Relaxed crystal structures

Zr2(BO4)(AsO4) (I-4m2), relaxed in r2SCAN:
{"group": "I-4m2", "cell": {"a": 6.601, "c": 5.889}, "sites": [["Zr", "2a", 0, 0, 0], ["Zr", "2c", 0, 0.5, 0.25], ["B", "2b", 0, 0, 0.5], ["As", "2d", 0, 0.5, 0.75], ["O", "8i", 0.1749, 0, 0.668], ["O", "8i", 0.3138, 0, 0.0618]]}
